Relaxed structures from a DFT study of the asymmetric 40.5° grain boundary (5 -14 3)/(-5 -13 6) (Σ23) in CsCl-type NiAl

They can include metastable forms and reference structures, such as a clean host or a free molecule. Learned potentials proposed many of the starting structures, and made any amorphous part.

A form of the boundary (160 Al and 160 Ni atoms), relaxed in r2SCAN:
320
Lattice="9.498 0 0.0079 0.8635 13.095 -0.0018 3.0284 4.4348 30.8933" pbc="T T T"
Al 0.432 6.548 0
Ni 5.181 6.548 0
Ni 0.873 1.817 0.19
Al 5.615 1.81 0.173
Al 2.154 10.199 0.392
Ni 6.903 10.201 0.409
Al 7.344 5.454 0.542
Ni 2.603 5.464 0.581
Al 3.025 0.73 0.743
Ni 7.771 0.743 0.791
Al 9.065 9.106 0.943
Ni 4.319 9.124 0.991
Al 4.762 4.371 1.102
Ni 9.499 4.381 1.13
Al 1.297 12.754 1.315
Ni 6.051 12.755 1.356
Ni 1.731 8.029 1.538
Al 6.478 8.028 1.508
Al 2.169 3.3 1.68
Ni 6.914 3.284 1.675
Ni 3.455 11.67 1.901
Al 8.193 11.681 1.908
Ni 8.635 6.939 2.063
Al 3.898 6.95 2.08
Ni 4.321 2.215 2.239
Al 9.059 2.225 2.272
Al 5.605 10.604 2.485
Ni 10.339 10.591 2.452
Al 1.3 5.867 2.635
Ni 6.054 5.855 2.605
Ni 1.73 1.151 2.826
Al 6.467 1.148 2.854
Ni 7.765 9.505 3.011
Al 3 9.522 3.057
Ni 3.483 4.78 3.173
Al 8.21 4.769 3.184
Al 4.755 13.165 3.403
Ni 9.486 13.173 3.412
Ni 5.181 8.442 3.582
Al 9.928 8.428 3.589
Ni 0.868 3.714 3.743
Al 5.641 3.685 3.736
Al 2.136 12.073 3.936
Ni 6.874 12.092 4.021
Al 7.352 7.328 4.133
Ni 2.615 7.326 4.153
Al 3.004 2.63 4.335
Ni 7.749 2.624 4.402
Al 9.027 10.996 4.531
Ni 4.296 11.006 4.578
Al 4.8 6.244 4.734
Ni 9.502 6.242 4.72
Al 9.941 1.586 4.902
Ni 5.189 1.567 4.959
Al 6.441 9.939 5.132
Al 2.187 5.142 5.249
Ni 6.978 5.126 5.218
Ni 1.648 9.962 5.161
Ni 3.436 13.558 5.384
Al 8.163 13.596 5.502
Ni 4.35 4.07 5.699
Al 3.859 8.829 5.674
Ni 8.639 8.795 5.662
Al 9.103 4.094 5.833
Ni 10.326 12.524 5.969
Ni 6.041 7.815 6.101
Al 1.328 7.748 6.151
Al 5.535 12.46 6.18
Ni 7.697 11.483 6.511
Ni 1.675 3.074 6.608
Al 2.971 11.411 6.568
Al 6.449 3.128 6.741
Ni 3.439 6.65 6.737
Al 8.146 6.622 6.842
Ni 8.631 1.928 6.932
Al 3.879 1.988 6.912
Ni 5.719 5.528 7.222
Ni 10.479 5.602 7.254
Al 9.718 10.378 7.259
Ni 5.021 10.146 7.363
Al 2.262 13.872 7.464
Ni 6.919 13.912 7.611
Al 7.277 9.164 7.689
Al 3.396 4.471 7.84
Ni 8.18 4.486 7.975
Al 9.165 12.997 8.195
Al 5.137 7.596 8.273
Ni 9.835 7.841 8.253
Al 2.401 9.329 8.283
Al 9.687 2.745 8.917
Ni 7.868 11.183 8.87
Ni 3.361 11.491 8.879
Al 4.773 13.426 8.894
Ni 4.984 2.678 9.014
Ni 2.516 2.323 9.068
Al 2.656 6.818 9.2
Ni 7.462 6.904 9.218
Al 6.234 4.735 9.326
Ni 1.511 4.697 9.364
Ni 10.355 11.115 9.6
Al 5.576 10.963 9.719
Ni 4.106 8.997 9.819
Al 8.801 9.163 9.798
Al 7.183 2.138 9.85
Al 2.083 13.274 10.028
Ni 6.803 13.147 10.08
Al 9.635 6.428 10.345
Al 3.656 4.203 10.441
Ni 8.472 4.243 10.438
Ni 4.922 6.47 10.493
Ni 1.529 8.536 10.614
Al 6.296 8.49 10.737
Al 2.799 10.622 11.007
Al 8.926 12.626 11.001
Ni 4.196 12.627 11.148
Al 4.497 1.709 11.23
Ni 7.517 10.605 11.185
Ni 9.24 1.715 11.288
Al 10.643 3.73 11.469
Ni 5.851 3.752 11.464
Ni 2.359 5.942 11.569
Al 7.119 5.944 11.623
Al 3.648 8.011 11.898
Ni 8.429 8.041 11.884
Ni 4.981 10.125 12.081
Al 9.766 10.177 12.067
Ni 11.028 12.311 12.229
Al 6.288 12.272 12.295
Ni 7.604 14.356 12.339
Al 2.846 14.357 12.422
Al 8 3.366 12.614
Ni 3.287 3.345 12.715
Ni 9.303 5.489 12.705
Al 4.545 5.466 12.764
Al 10.591 7.576 12.933
Ni 5.828 7.568 13.018
Ni 2.388 9.669 13.198
Al 7.137 9.658 13.265
Al 3.676 11.786 13.41
Ni 8.455 11.801 13.397
Ni 4.974 13.891 13.528
Al 9.726 13.899 13.552
Al 5.434 2.879 13.745
Ni 10.179 2.893 13.718
Al 1.952 5.017 13.891
Ni 6.687 5 13.907
Ni 3.242 7.097 14.112
Al 8.004 7.095 14.109
Al 4.537 9.224 14.336
Ni 9.324 9.205 14.318
Ni 5.827 11.34 14.523
Al 10.607 11.331 14.511
Ni 2.384 13.424 14.728
Al 7.135 13.447 14.687
Al 2.824 2.422 14.91
Ni 7.572 2.444 14.862
Al 8.866 4.549 15.033
Ni 4.121 4.547 15.072
Ni 10.164 6.647 15.206
Al 5.406 6.649 15.251
Al 1.959 8.762 15.446
Ni 6.708 8.762 15.446
Al 8.01 10.875 15.641
Ni 3.251 10.877 15.686
Ni 9.294 12.977 15.819
Al 4.549 12.975 15.858
Ni 5.844 15.08 16.029
Al 10.592 15.102 15.982
Al 6.281 4.076 16.204
Ni 11.031 4.1 16.164
Al 2.809 6.193 16.381
Ni 7.588 6.184 16.369
Ni 4.091 8.319 16.574
Al 8.879 8.3 16.555
Al 5.412 10.429 16.782
Ni 10.173 10.427 16.78
Ni 6.729 12.523 16.984
Al 11.463 12.507 17
Al 7.981 14.645 17.147
Ni 3.236 14.631 17.174
Al 3.689 3.625 17.34
Ni 8.442 3.633 17.364
Ni 4.96 5.723 17.495
Al 9.739 5.738 17.482
Al 6.279 7.866 17.627
Ni 11.027 7.854 17.694
Ni 7.587 9.956 17.873
Al 2.825 9.948 17.959
Al 8.871 12.058 18.128
Ni 4.112 12.035 18.187
Ni 10.128 14.179 18.176
Al 5.415 14.158 18.277
Al 10.57 3.167 18.469
Ni 5.811 3.168 18.553
Al 7.128 5.252 18.597
Ni 2.387 5.213 18.663
Al 3.649 7.347 18.824
Ni 8.435 7.399 18.811
Ni 4.987 9.483 19.008
Al 9.767 9.513 18.994
Al 6.297 11.58 19.269
Ni 11.056 11.582 19.323
Al 2.773 13.794 19.423
Ni 7.565 13.771 19.427
Ni 4.176 15.809 19.604
Ni 9.219 4.897 19.744
Ni 5.898 6.919 19.707
Al 8.919 15.815 19.661
Al 4.49 4.897 19.89
Al 10.617 6.902 19.885
Al 7.119 9.034 20.154
Ni 2.389 8.988 20.269
Ni 8.493 11.054 20.398
Al 3.781 11.096 20.547
Ni 4.944 13.28 20.454
Al 9.76 13.321 20.45
Ni 6.613 4.377 20.812
Al 11.332 4.25 20.863
Al 6.232 15.386 21.042
Al 4.614 8.361 21.093
Ni 9.31 8.527 21.073
Al 7.84 6.561 21.173
Ni 3.06 6.409 21.292
Ni 11.905 12.826 21.527
Al 7.181 12.789 21.566
Ni 5.953 10.62 21.674
Al 10.76 10.705 21.691
Ni 10.9 15.201 21.824
Ni 8.432 14.845 21.878
Al 8.643 4.098 21.997
Ni 10.055 6.033 22.013
Ni 5.548 6.341 22.022
Al 3.728 14.779 21.975
Al 11.015 8.195 22.608
Ni 3.581 9.683 22.639
Al 8.279 9.927 22.619
Al 4.251 4.527 22.697
Ni 5.236 13.038 22.917
Al 10.02 13.053 23.052
Al 6.139 8.36 23.202
Ni 6.497 3.612 23.281
Al 11.154 3.652 23.427
Ni 8.394 7.377 23.529
Al 3.698 7.146 23.632
Ni 2.937 11.922 23.638
Ni 7.697 11.995 23.669
Al 5.269 10.901 24.049
Al 9.537 15.536 23.979
Ni 4.785 15.596 23.96
Ni 9.976 10.874 24.155
Al 6.966 14.396 24.15
Al 10.445 6.113 24.324
Ni 11.74 14.449 24.283
Ni 5.718 6.041 24.381
Al 7.88 5.063 24.712
Al 12.087 9.776 24.741
Ni 7.375 9.709 24.791
Ni 3.089 5 24.923
Al 4.313 13.43 25.058
Ni 4.777 8.729 25.229
Al 9.557 8.695 25.218
Ni 9.065 13.454 25.192
Al 5.253 3.928 25.389
Ni 9.979 3.966 25.508
Al 11.229 12.382 25.642
Ni 11.768 7.562 25.731
Ni 6.437 12.398 25.673
Al 6.975 7.585 25.759
Ni 8.226 15.957 25.933
Al 3.474 15.938 25.989
Ni 3.913 11.282 26.172
Al 8.615 11.28 26.158
Ni 9.12 6.517 26.313
Al 4.389 6.528 26.361
Ni 5.667 14.9 26.489
Al 10.411 14.894 26.557
Ni 10.801 10.198 26.739
Al 6.063 10.196 26.759
Ni 6.542 5.432 26.87
Al 11.28 5.451 26.956
Ni 12.548 13.81 27.149
Al 7.774 13.839 27.156
Al 3.488 9.096 27.303
Ni 8.235 9.082 27.31
Ni 3.93 4.351 27.479
Al 8.661 4.359 27.489
Ni 9.932 12.744 27.719
Al 5.206 12.754 27.708
Al 10.416 8.002 27.835
Ni 5.651 8.019 27.88
Al 6.948 16.376 28.037
Ni 11.686 16.373 28.066
Ni 7.361 11.669 28.287
Al 12.116 11.657 28.256
Ni 3.077 6.933 28.439
Al 7.811 6.92 28.406
Al 4.356 15.299 28.619
Ni 9.094 15.309 28.653
Ni 4.78 10.585 28.829
Al 9.518 10.574 28.812
Al 5.222 5.843 28.983
Ni 9.961 5.853 28.99
Ni 6.501 14.24 29.216
Al 11.247 14.223 29.212
Al 6.938 9.496 29.383
Ni 11.685 9.495 29.353
Ni 7.365 4.769 29.536
Al 12.118 4.77 29.576
Ni 3.916 13.143 29.762
Al 8.653 13.153 29.79
Al 4.351 8.418 29.949
Ni 9.097 8.4 29.901
Ni 5.644 16.781 30.1
Al 10.39 16.793 30.149
Al 6.072 12.069 30.35
Ni 10.812 12.059 30.31
Ni 6.512 7.322 30.483
Al 11.262 7.325 30.5
Al 7.801 15.714 30.719
Ni 12.543 15.707 30.702

A form of the boundary (159 Al and 159 Ni atoms), relaxed in r2SCAN:
318
Lattice="9.498 0 0.0088 0.8635 13.095 0.0036 1.5784 5.737 30.7483" pbc="T T T"
Ni 0 0 0
Al 1.284 8.377 0.2
Ni 6.037 8.373 0.176
Ni 1.744 3.638 0.365
Al 6.484 3.643 0.376
Al 3.018 12.021 0.57
Ni 7.761 11.996 0.551
Ni 3.454 7.288 0.75
Al 8.196 7.294 0.768
Ni 8.644 2.549 0.919
Al 3.902 2.566 0.944
Ni 5.168 10.934 1.123
Al 9.907 10.934 1.158
Ni 0.869 6.193 1.31
Al 5.621 6.216 1.327
Al 1.298 1.481 1.505
Ni 6.053 1.469 1.503
Al 7.321 9.85 1.726
Ni 2.59 9.864 1.714
Al 3.023 5.129 1.901
Ni 7.787 5.119 1.878
Ni 3.471 0.394 2.061
Al 9.064 13.473 2.074
Al 4.773 8.782 2.264
Ni 9.482 8.78 2.296
Al 0.448 4.035 2.439
Ni 5.186 4.06 2.458
Ni 1.722 12.417 2.637
Al 6.484 12.385 2.625
Al 2.155 7.678 2.801
Ni 6.908 7.692 2.878
Ni 2.617 2.946 3.012
Al 7.362 2.946 2.991
Al 3.862 11.34 3.235
Ni 8.59 11.321 3.284
Ni 4.337 6.627 3.41
Al 9.071 6.593 3.389
Al 4.772 1.855 3.595
Ni 9.495 1.867 3.582
Al 1.301 10.283 3.785
Ni 6.05 10.275 3.863
Ni 1.706 5.538 4.004
Al 6.464 5.546 3.984
Ni 7.789 13.831 4.11
Al 3.028 13.857 4.126
Ni 3.457 9.148 4.259
Al 8.16 9.181 4.399
Ni 8.668 4.43 4.522
Al 3.894 4.468 4.553
Ni 5.202 12.798 4.615
Al 9.922 12.81 4.721
Ni 0.861 8.096 4.835
Ni 6.028 3.391 4.937
Al 1.32 3.367 5.036
Al 5.605 8.072 5.012
Al 3.037 6.987 5.424
Ni 7.809 7.008 5.422
Ni 2.493 11.807 5.493
Ni 3.406 2.276 5.585
Al 8.11 2.216 5.674
Al 7.266 11.834 5.668
Al 4.704 10.693 5.807
Ni 9.459 10.652 5.783
Ni 5.67 1.222 6.137
Ni 0.915 1.257 6.105
Al 9.945 5.926 6.237
Ni 5.123 5.902 6.335
Al 2.214 9.49 6.321
Al 7.301 4.682 6.465
Ni 2.583 4.762 6.57
Ni 6.916 9.471 6.588
Al 4.188 13.222 6.74
Ni 8.954 13.25 6.87
Al 9.25 8.586 6.992
Al 4.947 3.376 7.092
Ni 9.604 3.532 7.074
Ni 2.894 7.087 7.743
Al 7.292 7.084 7.677
Al 4.519 8.942 7.733
Al 10.377 11.43 7.834
Al 2.36 2.578 7.933
Ni 3.234 11.033 7.923
Ni 7.193 2.546 8.032
Ni 5.68 11.292 7.954
Ni 2.197 13.41 8.202
Al 6.915 13.375 8.186
Ni 3.726 4.609 8.668
Al 8.534 4.709 8.72
Ni 9.9 6.767 8.651
Al 5.038 6.571 8.793
Al 7.839 10.792 8.779
Al 1.788 8.928 8.928
Ni 6.42 8.776 9.099
Al 9.373 2.023 9.15
Ni 4.637 2.067 9.242
Al 4.284 12.907 9.321
Ni 9.093 12.928 9.331
Ni 1.232 4.148 9.547
Al 5.979 4.116 9.603
Al 2.477 6.228 9.921
Ni 7.264 6.295 9.959
Al 8.631 8.343 9.969
Ni 3.847 8.28 10.084
Al 5.016 10.442 10.145
Ni 9.842 10.465 10.212
Al 1.762 12.474 10.336
Ni 6.454 12.465 10.353
Ni 2.952 14.683 10.381
Al 7.699 14.662 10.458
Al 3.381 3.614 10.758
Ni 8.129 3.637 10.771
Ni 4.679 5.706 11.018
Al 9.464 5.79 10.983
Ni 1.25 7.941 11.136
Al 5.968 7.857 11.237
Al 2.547 9.996 11.339
Ni 7.292 9.987 11.269
Al 8.576 12.093 11.503
Ni 3.859 12.083 11.602
Al 5.122 14.201 11.606
Ni 9.886 14.205 11.567
Al 0.808 3.187 11.801
Ni 5.558 3.186 11.886
Ni 2.098 5.257 12.117
Al 6.859 5.282 12.128
Al 3.381 7.388 12.324
Ni 8.161 7.41 12.286
Ni 4.677 9.521 12.448
Al 9.437 9.523 12.456
Al 5.994 11.614 12.631
Ni 10.746 11.631 12.598
Ni 7.249 13.741 12.755
Al 2.522 13.752 12.755
Ni 2.95 2.716 12.989
Al 7.712 2.723 12.994
Al 4.26 4.814 13.25
Ni 9.039 4.808 13.216
Ni 5.541 6.926 13.442
Al 10.315 6.934 13.416
Ni 2.084 9.043 13.608
Al 6.844 9.057 13.583
Ni 8.14 11.165 13.729
Al 3.385 11.153 13.797
Ni 4.664 13.284 13.921
Al 9.426 13.284 13.893
Al 5.976 15.376 14.128
Ni 10.73 15.364 14.081
Al 1.673 4.359 14.368
Ni 6.436 4.374 14.386
Al 7.728 6.472 14.547
Ni 2.965 6.46 14.578
Al 4.25 8.59 14.733
Ni 9.001 8.584 14.69
Ni 5.549 10.7 14.895
Al 10.298 10.71 14.884
Ni 2.071 12.831 15.038
Al 6.838 12.818 15.043
Ni 8.139 14.914 15.241
Al 3.373 14.927 15.266
Ni 3.83 3.924 15.504
Al 8.595 3.912 15.48
Al 5.13 6.02 15.703
Ni 9.898 6.007 15.707
Al 1.67 8.129 15.862
Ni 6.419 8.138 15.851
Al 7.718 10.249 16.013
Ni 2.967 10.255 16.056
Al 4.24 12.367 16.199
Ni 9.003 12.379 16.168
Ni 5.532 14.465 16.36
Al 10.296 14.48 16.377
Al 5.992 3.463 16.618
Ni 1.238 3.474 16.664
Ni 7.304 5.554 16.824
Al 2.542 5.554 16.853
Al 8.584 7.686 16.949
Ni 3.828 7.673 17.017
Ni 9.885 9.795 17.138
Al 5.124 9.781 17.163
Al 1.653 11.905 17.329
Ni 6.428 11.913 17.304
Ni 2.929 14.031 17.529
Al 7.708 14.024 17.496
Al 4.257 16.116 17.751
Ni 9.019 16.122 17.756
Ni 4.719 5.098 17.99
Al 9.447 5.087 17.991
Ni 1.222 7.208 18.148
Al 5.975 7.224 18.115
Al 2.532 9.316 18.289
Ni 7.291 9.318 18.298
Al 8.588 11.45 18.422
Ni 3.808 11.428 18.46
Al 5.109 13.557 18.617
Ni 9.87 13.582 18.629
Ni 6.41 15.652 18.86
Al 11.161 15.652 18.945
Al 6.847 4.637 19.139
Ni 8.11 6.755 19.144
Ni 2.083 4.634 19.178
Al 3.392 6.745 19.243
Al 9.422 8.843 19.407
Ni 4.677 8.852 19.476
Al 6 10.982 19.508
Ni 10.718 10.898 19.61
Ni 7.289 13.132 19.728
Al 2.505 13.049 19.762
Ni 3.839 15.201 19.974
Al 8.588 15.224 19.988
Al 4.27 4.176 20.288
Ni 9.017 4.156 20.365
Ni 5.515 6.374 20.393
Al 10.206 6.365 20.409
Ni 2.126 8.374 20.534
Al 6.952 8.397 20.6
Ni 8.121 10.559 20.662
Al 3.338 10.496 20.777
Ni 4.705 12.543 20.787
Al 9.492 12.61 20.825
Al 5.99 14.722 21.142
Ni 10.736 14.69 21.199
Ni 2.875 5.911 21.415
Al 7.684 5.932 21.425
Ni 7.331 16.771 21.504
Ni 5.549 10.063 21.646
Al 2.595 16.816 21.595
Al 10.18 9.911 21.817
Al 4.13 8.046 21.967
Al 6.93 12.267 21.952
Al 3.435 14.129 22.026
Ni 2.068 12.072 22.095
Ni 8.242 14.229 22.077
Ni 9.771 5.429 22.543
Al 5.053 5.464 22.56
Ni 4.775 16.293 22.713
Ni 6.288 7.547 22.792
Ni 8.734 7.805 22.823
Al 9.609 16.26 22.812
Al 1.591 7.409 22.911
Al 7.449 9.896 23.012
Ni 9.074 11.752 23.002
Al 4.676 11.755 23.069
Ni 2.364 15.307 23.672
Al 7.021 15.463 23.654
Al 2.719 10.253 23.753
Ni 3.015 5.589 23.876
Al 7.78 5.616 24.005
Ni 5.052 9.368 24.157
Ni 9.385 14.077 24.176
Al 4.668 14.156 24.28
Al 9.754 9.348 24.424
Ni 6.845 12.937 24.41
Al 2.024 12.913 24.509
Ni 6.298 17.617 24.608
Ni 11.053 17.582 24.641
Al 7.265 8.146 24.938
Ni 2.51 8.186 24.962
Al 4.702 7.005 25.078
Al 3.858 16.622 25.071
Ni 8.562 16.563 25.16
Ni 9.475 7.031 25.253
Ni 4.16 11.831 25.324
Al 8.932 11.852 25.322
Al 6.364 10.767 25.734
Al 10.648 15.471 25.709
Ni 5.94 15.447 25.808
Ni 11.108 10.742 25.911
Al 2.047 6.029 26.025
Ni 6.766 6.041 26.13
Ni 3.3 14.408 26.223
Al 8.074 14.37 26.192
Al 3.808 9.658 26.346
Ni 8.511 9.69 26.487
Ni 4.179 5.008 26.635
Al 8.941 4.981 26.62
Ni 10.262 13.301 26.741
Al 5.504 13.293 26.762
Ni 5.918 8.563 26.883
Al 10.667 8.556 26.961
Ni 2.473 16.972 27.163
Al 7.196 16.984 27.15
Ni 7.632 12.211 27.336
Al 2.898 12.245 27.357
Ni 3.378 7.517 27.461
Al 8.106 7.499 27.511
Ni 9.351 15.893 27.734
Al 4.606 15.892 27.755
Ni 5.06 11.146 27.868
Al 9.813 11.16 27.945
Ni 10.246 6.422 28.108
Al 5.484 6.453 28.12
Ni 6.782 14.779 28.288
Al 11.521 14.804 28.306
Ni 2.486 10.059 28.449
Al 7.195 10.057 28.481
Ni 7.634 5.35 28.681
Al 2.904 5.366 28.671
Al 8.945 13.71 28.845
Ni 4.182 13.72 28.867
Al 4.647 8.989 29.02
Ni 9.378 8.975 29.032
Ni 5.916 17.369 29.242
Al 10.67 17.357 29.24
Al 6.348 12.623 29.418
Ni 11.099 12.646 29.436
Al 2.061 7.904 29.588
Ni 6.801 7.904 29.622
Ni 3.324 16.29 29.827
Al 8.066 16.273 29.801
Al 3.772 11.544 29.977
Ni 8.515 11.55 29.996
Ni 4.207 6.843 30.194
Al 8.95 6.817 30.176
Al 5.484 15.196 30.37
Ni 10.225 15.201 30.381
Al 10.684 10.462 30.545
Ni 5.931 10.466 30.569
Al 6.327 5.737 30.748
